Relaxed structures from a DFT study of SiH4 adsorbed on α-cristobalite SiO2(101) with 4.9 OCH3 per nm²

They can include metastable forms and reference structures, such as a clean host or a free molecule. Learned potentials proposed many of the starting structures, and made any amorphous part.

A slab (C8H36O64Si33), relaxed in r2SCAN+rVV10 with the first 40 atoms held:
141
Lattice="12.8567 0 0 -2.0524 12.6918 0 0 0 27" pbc="T T F"
H 7.08 2.814 5
H 3.353 5.987 5
H -0.375 9.16 5
H 8.755 12.333 5
H 1.73 0.184 5.474
H 10.859 3.357 5.474
H 7.132 6.53 5.474
H 3.405 9.703 5.474
O 5.86 1.102 6.332
O 2.133 4.275 6.332
O 11.262 7.448 6.332
O 7.535 10.621 6.332
Si 6.589 2.542 6.355
Si 2.862 5.715 6.355
Si -0.866 8.888 6.355
Si 8.264 12.061 6.355
Si 2.254 0.294 6.843
O 9.267 0.518 6.773
Si 11.383 3.467 6.843
O 5.539 3.691 6.773
Si 7.656 6.64 6.843
O 1.812 6.864 6.773
Si 3.929 9.813 6.843
O 10.941 10.037 6.773
O 0 2.816 6.898
O 9.129 5.989 6.898
O 5.402 9.162 6.898
O 1.675 12.335 6.898
Si 5.232 0.017 7.345
O 2.383 1.84 7.29
Si 1.505 3.19 7.345
O 11.512 5.013 7.29
Si 10.634 6.363 7.345
O 7.785 8.186 7.29
Si 6.907 9.536 7.345
O 4.058 11.358 7.29
O 7.806 2.577 7.414
O 4.078 5.75 7.414
O 0.351 8.923 7.414
O 9.48 12.096 7.414
Si 9.105 1.719 7.841
Si 5.376 4.89 7.843
Si 1.65 8.064 7.847
Si 10.775 11.238 7.84
O 10.407 2.676 7.865
O 6.679 5.847 7.865
O 2.952 9.022 7.865
O -0.773 12.188 7.867
O 5.272 0.636 8.842
O 1.536 3.83 8.828
O 10.673 7.001 8.829
O 6.926 10.171 8.833
O 8.919 1.109 9.321
O 5.18 4.273 9.32
O 1.468 7.469 9.336
O 10.542 10.639 9.318
Si 4.736 0.363 10.34
O 0.255 2.1 10.295
Si 0.988 3.54 10.318
O 9.34 5.304 10.289
Si 10.111 6.722 10.315
O 5.619 8.473 10.315
Si 6.385 9.895 10.329
O 1.934 11.622 10.332
O 9.081 7.884 10.74
Si 9.551 1.285 10.797
O 3.698 1.521 10.769
Si 5.811 4.43 10.8
O -0.057 4.688 10.753
Si 2.072 7.612 10.829
O -0.203 10.102 10.801
Si -1.67 10.778 10.788
O 5.358 11.058 10.778
O 11.015 0.613 10.881
O 7.28 3.763 10.877
O 3.548 6.969 10.926
O 9.703 2.845 11.186
O 5.955 5.989 11.192
O -1.51 12.324 11.229
Si 12.529 0.992 11.314
Si 8.79 4.172 11.296
Si 5.075 7.337 11.325
O 2.18 9.166 11.272
Si 1.282 10.511 11.294
O 5.941 0.39 11.417
O 2.215 3.591 11.367
O 11.325 6.747 11.38
O 7.613 9.929 11.376
O 8.556 0.558 11.832
Si 3.507 2.74 11.819
O 4.832 3.673 11.837
Si -0.237 5.892 11.822
O 1.086 6.828 11.838
Si 8.905 9.078 11.819
O 10.236 10.006 11.838
Si 5.225 12.269 11.848
O -0.226 1.621 12.8
O 8.875 4.766 12.801
O 5.207 7.912 12.83
O 1.241 11.142 12.789
H 3.855 10.144 13.142
O 3.209 2.237 13.327
O -0.518 5.369 13.324
O 8.637 8.545 13.32
O 5.155 11.767 13.381
H 8.232 11.606 13.475
H 0.721 3.739 13.71
H 9.758 6.843 13.737
H -0.339 10.145 13.713
H 4.217 0.48 13.767
H 6.538 6.62 13.771
H -1.882 12.537 13.826
H 10.027 3.407 13.871
C 9.078 3.944 13.947
C 0.705 10.421 13.892
C 4.241 10.815 13.911
C 0.013 0.912 14.008
H 5.154 1.971 14.04
C 5.596 7.14 13.961
C 4.161 1.516 14.105
H 8.263 3.224 14.065
C 0.48 4.723 14.115
C 9.617 7.862 14.101
H 10.576 8.388 14.075
H 1.284 9.512 14.085
H 1.392 5.326 14.158
H 4.823 6.409 14.218
H 3.408 11.334 14.389
H 0.905 1.325 14.482
H 12.011 1.036 14.672
H 4.771 10.218 14.653
H 9.106 4.596 14.821
H 5.735 7.826 14.796
H 0.752 11.067 14.769
Si 8.044 11.273 14.901
H 3.829 1.542 15.144
H 0.079 4.611 15.123
H 9.257 7.839 15.13
H 7.018 10.228 15.106
H 9.333 10.792 15.467
H 7.651 12.497 15.646

A slab (C8H36O64Si33), relaxed in r2SCAN+rVV10 with the first 40 atoms held:
141
Lattice="12.8567 0 0 -2.0524 12.6918 0 0 0 27" pbc="T T F"
H 7.08 2.814 5
H 3.353 5.987 5
H -0.375 9.16 5
H 8.755 12.333 5
H 1.73 0.184 5.474
H 10.859 3.357 5.474
H 7.132 6.53 5.474
H 3.405 9.703 5.474
O 5.86 1.102 6.332
O 2.133 4.275 6.332
O 11.262 7.448 6.332
O 7.535 10.621 6.332
Si 6.589 2.542 6.355
Si 2.862 5.715 6.355
Si -0.866 8.888 6.355
Si 8.264 12.061 6.355
Si 2.254 0.294 6.843
O 9.267 0.518 6.773
Si 11.383 3.467 6.843
O 5.539 3.691 6.773
Si 7.656 6.64 6.843
O 1.812 6.864 6.773
Si 3.929 9.813 6.843
O 10.941 10.037 6.773
O 0 2.816 6.898
O 9.129 5.989 6.898
O 5.402 9.162 6.898
O 1.675 12.335 6.898
Si 5.232 0.017 7.345
O 2.383 1.84 7.29
Si 1.505 3.19 7.345
O 11.512 5.013 7.29
Si 10.634 6.363 7.345
O 7.785 8.186 7.29
Si 6.907 9.536 7.345
O 4.058 11.358 7.29
O 7.806 2.577 7.414
O 4.078 5.75 7.414
O 0.351 8.923 7.414
O 9.48 12.096 7.414
Si 9.105 1.718 7.841
Si 5.377 4.89 7.843
Si 1.651 8.064 7.847
Si 10.775 11.238 7.84
O 10.407 2.675 7.865
O 6.679 5.847 7.865
O 2.952 9.022 7.865
O -0.774 12.188 7.867
O 5.273 0.638 8.841
O 1.536 3.826 8.83
O 10.671 7.002 8.829
O 6.926 10.173 8.832
O 8.916 1.109 9.32
O 5.183 4.272 9.32
O 1.472 7.472 9.338
O 10.542 10.637 9.317
Si 4.738 0.365 10.339
O 0.252 2.104 10.306
Si 0.989 3.541 10.321
O 9.344 5.304 10.293
Si 10.113 6.724 10.317
O 5.622 8.474 10.315
Si 6.386 9.897 10.329
O 1.937 11.624 10.331
O 9.082 7.884 10.747
Si 9.553 1.284 10.795
O 3.7 1.524 10.768
Si 5.816 4.432 10.799
O -0.052 4.693 10.754
Si 2.075 7.617 10.832
O -0.2 10.101 10.798
Si -1.667 10.777 10.786
O 5.359 11.059 10.777
O 11.016 0.609 10.874
O 7.284 3.765 10.879
O 3.552 6.976 10.932
O 9.709 2.843 11.183
O 5.96 5.992 11.189
O -1.505 12.324 11.223
Si 12.526 0.988 11.317
Si 8.796 4.17 11.299
Si 5.08 7.339 11.328
O 2.182 9.171 11.276
Si 1.282 10.515 11.293
O 5.944 0.393 11.415
O 2.217 3.59 11.371
O 11.329 6.752 11.379
O 7.616 9.934 11.372
O 8.558 0.558 11.832
Si 3.511 2.743 11.819
O 4.835 3.678 11.836
Si -0.234 5.897 11.822
O 1.089 6.833 11.841
Si 8.906 9.083 11.82
O 10.239 10.008 11.838
Si 5.226 12.271 11.847
O -0.247 1.595 12.812
O 8.883 4.757 12.806
O 5.218 7.913 12.832
O 1.235 11.153 12.786
H 3.851 10.146 13.129
O 3.222 2.237 13.328
O -0.52 5.373 13.323
O 8.632 8.559 13.323
O 5.152 11.767 13.379
H 8.252 11.619 13.469
H 0.685 3.72 13.713
H 6.499 6.536 13.725
H 9.761 6.857 13.721
H -0.365 10.182 13.704
H 4.255 0.491 13.758
H -1.95 12.494 13.827
H 10.127 3.46 13.851
C 9.152 3.944 13.947
C 0.682 10.445 13.888
C 4.235 10.813 13.902
C 0.072 0.881 14
H 5.171 1.994 14.037
C 5.642 7.168 13.968
C 4.185 1.525 14.102
H 8.38 3.18 14.078
C 0.466 4.711 14.115
C 9.602 7.865 14.107
H 10.555 8.402 14.116
H 1.247 9.529 14.089
H 1.39 5.294 14.157
H 4.825 6.546 14.345
H 1.05 1.211 14.356
H 3.402 11.329 14.382
H 4.763 10.21 14.641
H 5.941 7.881 14.737
H 12.171 1.098 14.754
H 9.161 4.595 14.82
H 0.732 11.094 14.763
Si 8.028 11.311 14.896
H 3.854 1.542 15.141
H 0.063 4.609 15.123
H 9.219 7.811 15.127
H 6.997 10.27 15.093
H 9.304 10.835 15.496
H 7.625 12.55 15.61

A slab (C8H36O64Si33), relaxed in r2SCAN+rVV10 with the first 40 atoms held:
141
Lattice="12.8567 0 0 -2.0524 12.6918 0 0 0 27" pbc="T T F"
H 7.08 2.814 5
H 3.353 5.987 5
H -0.375 9.16 5
H 8.755 12.333 5
H 1.73 0.184 5.474
H 10.859 3.357 5.474
H 7.132 6.53 5.474
H 3.405 9.703 5.474
O 5.86 1.102 6.332
O 2.133 4.275 6.332
O 11.262 7.448 6.332
O 7.535 10.621 6.332
Si 6.589 2.542 6.355
Si 2.862 5.715 6.355
Si -0.866 8.888 6.355
Si 8.264 12.061 6.355
Si 2.254 0.294 6.843
O 9.267 0.518 6.773
Si 11.383 3.467 6.843
O 5.539 3.691 6.773
Si 7.656 6.64 6.843
O 1.812 6.864 6.773
Si 3.929 9.813 6.843
O 10.941 10.037 6.773
O 0 2.816 6.898
O 9.129 5.989 6.898
O 5.402 9.162 6.898
O 1.675 12.335 6.898
Si 5.232 0.017 7.345
O 2.383 1.84 7.29
Si 1.505 3.19 7.345
O 11.512 5.013 7.29
Si 10.634 6.363 7.345
O 7.785 8.186 7.29
Si 6.907 9.536 7.345
O 4.058 11.358 7.29
O 7.806 2.577 7.414
O 4.078 5.75 7.414
O 0.351 8.923 7.414
O 9.48 12.096 7.414
Si 9.105 1.718 7.841
Si 5.377 4.89 7.843
Si 1.651 8.064 7.847
Si 10.775 11.238 7.839
O 10.407 2.675 7.865
O 6.679 5.847 7.865
O 2.952 9.022 7.865
O -0.774 12.188 7.867
O 5.273 0.638 8.841
O 1.536 3.826 8.83
O 10.671 7.002 8.829
O 6.926 10.173 8.832
O 8.917 1.109 9.32
O 5.183 4.272 9.32
O 1.472 7.472 9.338
O 10.542 10.637 9.317
Si 4.738 0.365 10.339
O 0.252 2.104 10.306
Si 0.99 3.541 10.321
O 9.344 5.305 10.293
Si 10.113 6.724 10.317
O 5.622 8.474 10.316
Si 6.386 9.898 10.329
O 1.937 11.624 10.331
O 9.082 7.884 10.746
Si 9.553 1.284 10.795
O 3.7 1.524 10.768
Si 5.816 4.432 10.798
O -0.051 4.693 10.754
Si 2.076 7.617 10.832
O -0.2 10.101 10.798
Si -1.667 10.777 10.785
O 5.359 11.06 10.777
O 11.016 0.609 10.874
O 7.284 3.765 10.878
O 3.552 6.976 10.932
O 9.709 2.844 11.183
O 5.961 5.991 11.188
O -1.505 12.324 11.222
Si 12.527 0.987 11.317
Si 8.796 4.17 11.298
Si 5.081 7.339 11.328
O 2.182 9.171 11.277
Si 1.283 10.515 11.294
O 5.944 0.393 11.414
O 2.217 3.59 11.371
O 11.329 6.752 11.379
O 7.617 9.935 11.372
O 8.559 0.558 11.832
Si 3.512 2.743 11.819
O 4.836 3.677 11.835
Si -0.234 5.898 11.822
O 1.09 6.833 11.841
Si 8.906 9.083 11.82
O 10.24 10.008 11.838
Si 5.226 12.271 11.847
O -0.246 1.594 12.812
O 8.882 4.756 12.806
O 5.219 7.911 12.833
O 1.235 11.153 12.786
H 3.853 10.145 13.127
O 3.224 2.237 13.328
O -0.519 5.373 13.323
O 8.632 8.559 13.323
O 5.152 11.767 13.379
H 8.251 11.619 13.469
H 0.683 3.719 13.714
H 6.509 6.541 13.724
H 9.761 6.857 13.721
H -0.365 10.184 13.703
H 4.261 0.493 13.758
H -1.958 12.49 13.827
H 10.132 3.469 13.854
C 9.152 3.944 13.946
C 0.682 10.447 13.888
C 4.238 10.811 13.901
C 0.075 0.878 13.999
H 5.174 1.998 14.037
C 5.644 7.163 13.967
C 4.189 1.527 14.102
H 8.387 3.173 14.072
C 0.466 4.71 14.115
C 9.601 7.865 14.107
H 10.554 8.402 14.117
H 1.246 9.531 14.091
H 1.391 5.292 14.154
H 1.058 1.199 14.349
H 4.832 6.53 14.335
H 3.404 11.325 14.383
H 4.767 10.207 14.638
H 5.931 7.873 14.742
H 12.179 1.101 14.757
H 9.151 4.593 14.821
H 0.731 11.097 14.762
Si 8.028 11.31 14.896
H 3.858 1.543 15.141
H 0.064 4.612 15.124
H 9.218 7.81 15.126
H 6.998 10.27 15.094
H 9.304 10.835 15.496
H 7.625 12.549 15.61

A slab (C8H32O64Si32), relaxed in r2SCAN+rVV10 with the first 40 atoms held:
136
Lattice="12.8567 0 0 -2.0524 12.6918 0 0 0 27" pbc="T T F"
H 7.08 2.814 5
H 3.353 5.987 5
H -0.375 9.16 5
H 8.755 12.333 5
H 1.73 0.184 5.474
H 10.859 3.357 5.474
H 7.132 6.53 5.474
H 3.405 9.703 5.474
O 5.86 1.102 6.332
O 2.133 4.275 6.332
O 11.262 7.448 6.332
O 7.535 10.621 6.332
Si 6.589 2.542 6.355
Si 2.862 5.715 6.355
Si -0.866 8.888 6.355
Si 8.264 12.061 6.355
Si 2.254 0.294 6.843
O 9.267 0.518 6.773
Si 11.383 3.467 6.843
O 5.539 3.691 6.773
Si 7.656 6.64 6.843
O 1.812 6.864 6.773
Si 3.929 9.813 6.843
O 10.941 10.037 6.773
O 0 2.816 6.898
O 9.129 5.989 6.898
O 5.402 9.162 6.898
O 1.675 12.335 6.898
Si 5.232 0.017 7.345
O 2.383 1.84 7.29
Si 1.505 3.19 7.345
O 11.512 5.013 7.29
Si 10.634 6.363 7.345
O 7.785 8.186 7.29
Si 6.907 9.536 7.345
O 4.058 11.358 7.29
O 7.806 2.577 7.414
O 4.078 5.75 7.414
O 0.351 8.923 7.414
O 9.48 12.096 7.414
Si 9.105 1.719 7.841
Si 5.376 4.89 7.843
Si 1.651 8.064 7.847
Si 10.776 11.237 7.841
O 10.407 2.675 7.865
O 6.678 5.847 7.865
O 2.952 9.022 7.865
O -0.774 12.189 7.867
O 5.27 0.642 8.838
O 1.54 3.831 8.828
O 10.673 7.003 8.828
O 6.923 10.167 8.836
O 8.916 1.111 9.321
O 5.18 4.267 9.318
O 1.47 7.471 9.337
O 10.549 10.636 9.319
Si 4.736 0.379 10.337
O 0.245 2.122 10.305
Si 0.99 3.555 10.319
O 9.331 5.323 10.296
Si 10.108 6.738 10.315
O 5.618 8.487 10.343
Si 6.385 9.909 10.338
O 1.934 11.637 10.341
O -0.049 4.711 10.745
O 9.087 7.91 10.733
Si 9.55 1.294 10.795
O 3.696 1.537 10.759
Si 5.813 4.431 10.795
Si 2.076 7.621 10.829
O -0.199 10.111 10.817
Si -1.666 10.787 10.791
O 5.36 11.076 10.78
O 11.012 0.614 10.878
O 7.281 3.764 10.875
O 3.55 6.975 10.929
O 9.71 2.856 11.174
O 5.962 5.993 11.174
O -1.502 12.339 11.21
Si 12.525 0.999 11.306
Si 8.79 4.179 11.294
Si 5.077 7.334 11.334
O 2.189 9.177 11.264
Si 1.29 10.52 11.3
O 5.947 0.417 11.404
O 2.214 3.6 11.373
O 11.323 6.761 11.38
O 7.615 9.953 11.384
O 8.557 0.574 11.837
Si 3.508 2.748 11.82
O 4.831 3.684 11.837
Si -0.236 5.91 11.819
O 1.085 6.849 11.842
Si 8.905 9.096 11.823
O 10.233 10.03 11.847
Si 5.222 12.289 11.849
O -0.242 1.6 12.807
O 8.873 4.764 12.803
O 1.262 11.139 12.801
O 5.205 7.87 12.853
H 3.901 10.121 13.139
O 3.218 2.231 13.323
O -0.519 5.378 13.318
O 8.633 8.545 13.315
O 5.131 11.798 13.379
H 0.651 3.703 13.718
H 6.554 6.537 13.711
H 9.775 6.852 13.715
H -0.32 10.166 13.745
H 4.274 0.496 13.753
H 0.871 0.251 13.924
H 10.095 3.471 13.874
C 9.114 3.947 13.945
C 0.739 10.398 13.898
C 4.302 10.777 13.913
C -0.078 0.792 13.967
H 8.345 3.176 14.05
C 5.646 7.091 13.96
H 1.291 9.463 14.04
H 11.957 0.078 14.072
C 4.183 1.527 14.102
H 5.163 2.011 14.051
C 0.469 4.708 14.102
H 1.41 5.266 14.106
C 9.611 7.862 14.094
H 10.563 8.402 14.091
H 4.867 6.391 14.274
H 3.474 11.23 14.463
H 4.903 10.173 14.594
H -0.07 1.454 14.833
H 9.093 4.593 14.823
H 5.867 7.776 14.778
H 0.839 11.011 14.794
H 3.84 1.532 15.137
H 0.09 4.644 15.122
H 9.239 7.811 15.118
